Relaxed structures: Sc2ZnAl3

In Sc2ZnAl3, every Sc atom was replaced by Zr, La or Hf. Each began in the structure of Sc2ZnAl3, and the atoms and the lattice relaxed within its symmetry.

Sc2ZnAl3 (R-3m), relaxed in SCAN+rVV10 (VASP):
{"group": "R-3m", "cell": {"a": 5.321, "c": 12.762}, "sites": [["Al", "9d", 0, 0.5, 0.5], ["Sc", "6c", 0, 0, 0.3756], ["Zn", "3a", 0, 0, 0]]}

Sc2ZnAl3 (R-3m), relaxed in HISS (our DFT code):
{"group": "R-3m", "cell": {"a": 5.357, "c": 12.806}, "sites": [["Al", "9d", 0, 0.5, 0.5], ["Sc", "6c", 0, 0, 0.3751], ["Zn", "3a", 0, 0, 0]]}

Zr2ZnAl3 (R-3m), relaxed in SCAN+rVV10 (VASP):
{"group": "R-3m", "cell": {"a": 5.285, "c": 12.701}, "sites": [["Al", "9d", 0, 0.5, 0.5], ["Zn", "3a", 0, 0, 0], ["Zr", "6c", 0, 0, 0.3759]]}

La2ZnAl3 (R-3m), relaxed in PBEsol (our DFT code):
{"group": "R-3m", "cell": {"a": 5.675, "c": 13.731}, "sites": [["Al", "9d", 0, 0.5, 0.5], ["La", "6c", 0, 0, 0.377], ["Zn", "3a", 0, 0, 0]]}

La2ZnAl3 (R-3m), relaxed in SCAN+rVV10 (VASP):
{"group": "R-3m", "cell": {"a": 5.697, "c": 13.823}, "sites": [["Al", "9d", 0, 0.5, 0.5], ["La", "6c", 0, 0, 0.3767], ["Zn", "3a", 0, 0, 0]]}

La2ZnAl3 (R-3m), relaxed in HSE06 (our DFT code):
{"group": "R-3m", "cell": {"a": 5.759, "c": 13.911}, "sites": [["Al", "9d", 0, 0.5, 0.5], ["La", "6c", 0, 0, 0.3779], ["Zn", "3a", 0, 0, 0]]}

La2ZnAl3 (R-3m), relaxed in HISS (our DFT code):
{"group": "R-3m", "cell": {"a": 5.76, "c": 13.909}, "sites": [["Al", "9d", 0, 0.5, 0.5], ["La", "6c", 0, 0, 0.378], ["Zn", "3a", 0, 0, 0]]}

La2ZnAl3 (R-3m), relaxed in LDA (CP2K):
{"group": "R-3m", "cell": {"a": 5.63, "c": 13.671}, "sites": [["Al", "9d", 0, 0.5, 0.5], ["La", "6c", 0, 0, 0.3763], ["Zn", "3a", 0, 0, 0]]}

Hf2ZnAl3 (R-3m), relaxed in SCAN+rVV10 (VASP):
{"group": "R-3m", "cell": {"a": 5.23, "c": 12.504}, "sites": [["Al", "9d", 0, 0.5, 0.5], ["Hf", "6c", 0, 0, 0.3761], ["Zn", "3a", 0, 0, 0]]}

Hf2ZnAl3 (R-3m), relaxed in HSE06 (our DFT code):
{"group": "R-3m", "cell": {"a": 5.278, "c": 12.676}, "sites": [["Al", "9d", 0, 0.5, 0.5], ["Hf", "6c", 0, 0, 0.3755], ["Zn", "3a", 0, 0, 0]]}

Hf2ZnAl3 (R-3m), relaxed in HISS (our DFT code):
{"group": "R-3m", "cell": {"a": 5.265, "c": 12.646}, "sites": [["Al", "9d", 0, 0.5, 0.5], ["Hf", "6c", 0, 0, 0.3755], ["Zn", "3a", 0, 0, 0]]}

La2ZnAl3 (R-3m), held on the lattice of Sc2ZnAl3, relaxed in r2SCAN (our DFT code):
{"group": "R-3m", "cell": {"a": 5.339, "c": 12.806}, "sites": [["Al", "9d", 0, 0.5, 0.5], ["La", "6c", 0, 0, 0.3777], ["Zn", "3a", 0, 0, 0]]}

La2ZnAl3 (R-3m), held on the lattice of Sc2ZnAl3, relaxed in PBEsol (our DFT code):
{"group": "R-3m", "cell": {"a": 5.317, "c": 12.726}, "sites": [["Al", "9d", 0, 0.5, 0.5], ["La", "6c", 0, 0, 0.3778], ["Zn", "3a", 0, 0, 0]]}

La2ZnAl3 (R-3m), held on the lattice of Sc2ZnAl3, relaxed in SCAN+rVV10 (VASP):
{"group": "R-3m", "cell": {"a": 5.324, "c": 12.768}, "sites": [["Al", "9d", 0, 0.5, 0.5], ["La", "6c", 0, 0, 0.3773], ["Zn", "3a", 0, 0, 0]]}

La2ZnAl3 (R-3m), held on the lattice of Sc2ZnAl3, relaxed in HSE06 (our DFT code):
{"group": "R-3m", "cell": {"a": 5.367, "c": 12.837}, "sites": [["Al", "9d", 0, 0.5, 0.5], ["La", "6c", 0, 0, 0.3779], ["Zn", "3a", 0, 0, 0]]}

La2ZnAl3 (R-3m), held on the lattice of Sc2ZnAl3, relaxed in HISS (our DFT code):
{"group": "R-3m", "cell": {"a": 5.357, "c": 12.807}, "sites": [["Al", "9d", 0, 0.5, 0.5], ["La", "6c", 0, 0, 0.3779], ["Zn", "3a", 0, 0, 0]]}
